Relaxed crystal structures

CuNbO3 (C2/m), relaxed in PBEsol:
{"group": "C2/m", "cell": {"a": 9.559, "b": 8.564, "c": 6.755, "beta": 89.52}, "sites": [["Cu", "4g", 0, 0.1501, 0], ["Cu", "4i", 0.2126, 0, 0.202], ["Nb", "4h", 0, 0.2015, 0.5], ["Nb", "4i", 0.249, 0, 0.7245], ["O", "4i", 0.1286, 0, 0.4437], ["O", "4i", 0.3087, 0, 0.9759], ["O", "8j", 0.0924, 0.1634, 0.7592], ["O", "8j", 0.1327, 0.3382, 0.3933]]}
